Relaxed surfaces of Mg3P2 (P-3m1)

Miller indices refer to the conventional cell with roughly a = 4.1 Å, c = 6.5 Å. A slab's termination, or an adsorbate's site, needn't be the most stable one. Unless it was free, the lattice is the bulk crystal's, which may come from another functional.

A (01-11) slab (15 Mg and 10 P atoms), relaxed in r2SCAN:
25
Lattice="4.1424 0 0 -2.0712 7.4576 0 0 0 28.8587" pbc="T T F"
Mg 2.071 4.289 7.322
P 0 5.577 7.792
Mg 0 0.1 8.349
P 2.071 1.929 8.343
Mg 0 3.157 9.116
Mg 0 5.943 10.3
P 2.071 7.231 10.987
Mg 2.071 1.737 11.214
P 0 3.633 11.601
Mg 2.071 4.887 12.282
Mg 0 0.269 13.454
P 2.071 1.523 14.116
Mg 0 3.451 14.429
P 2.071 5.38 14.742
Mg 0 6.634 15.405
Mg 2.071 2.016 16.577
P 0 3.27 17.258
Mg 2.071 5.166 17.645
P 0 7.13 17.871
Mg 0 0.96 18.559
Mg 0 3.746 19.743
P 2.071 4.974 20.515
Mg 0 6.803 20.51
P 0 1.326 21.067
Mg 2.071 2.614 21.537

A (01-12) slab (36 Mg and 24 P atoms), relaxed in r2SCAN:
60
Lattice="8.2849 0 0 0 9.707 0 0 0 28.8178" pbc="T T F"
Mg 0 6.028 7.367
Mg 4.142 6.469 7.433
P 1.968 7.569 7.426
P 6.317 7.569 7.426
Mg 0 9.041 7.599
P 0 4.354 9.241
P 4.142 4.579 9.173
Mg 2.008 5.911 9.501
Mg 6.277 5.911 9.501
Mg 2.225 8.995 9.579
Mg 6.06 8.995 9.579
P 0 0.668 9.75
Mg 2.205 2.791 9.773
Mg 6.08 2.791 9.773
P 4.142 0.853 9.982
P 2.095 7.236 11.648
P 6.19 7.236 11.648
Mg 0 8.597 11.748
Mg 4.142 5.367 11.908
Mg 4.142 8.691 11.942
Mg 0 1.92 12.009
Mg 0 5.266 11.95
Mg 4.142 1.987 12.22
P 2.038 3.369 12.361
P 6.247 3.369 12.361
P 0 0.127 13.977
P 4.142 0.188 14.146
Mg 2.033 1.553 14.31
Mg 6.252 1.553 14.31
Mg 2.015 7.955 14.409
Mg 6.269 7.955 14.409
Mg 2.033 4.65 14.508
Mg 6.252 4.65 14.508
P 4.142 6.015 14.672
P 0 6.076 14.841
P 2.038 2.834 16.457
P 6.247 2.834 16.457
Mg 4.142 4.216 16.598
Mg 0 4.283 16.808
Mg 4.142 0.836 16.91
Mg 0 0.937 16.867
Mg 4.142 7.219 16.875
Mg 0 7.313 17.07
P 2.095 8.674 17.17
P 6.19 8.674 17.17
P 4.142 5.35 18.836
Mg 2.205 3.412 19.045
Mg 6.08 3.412 19.045
P 0 5.535 19.068
Mg 2.225 6.916 19.239
Mg 6.06 6.916 19.239
Mg 2.008 0.292 19.316
Mg 6.277 0.292 19.316
P 4.142 1.624 19.644
P 0 1.849 19.577
Mg 0 6.869 21.219
P 1.968 8.341 21.392
P 6.317 8.341 21.392
Mg 4.142 9.441 21.385
Mg 0 0.175 21.45
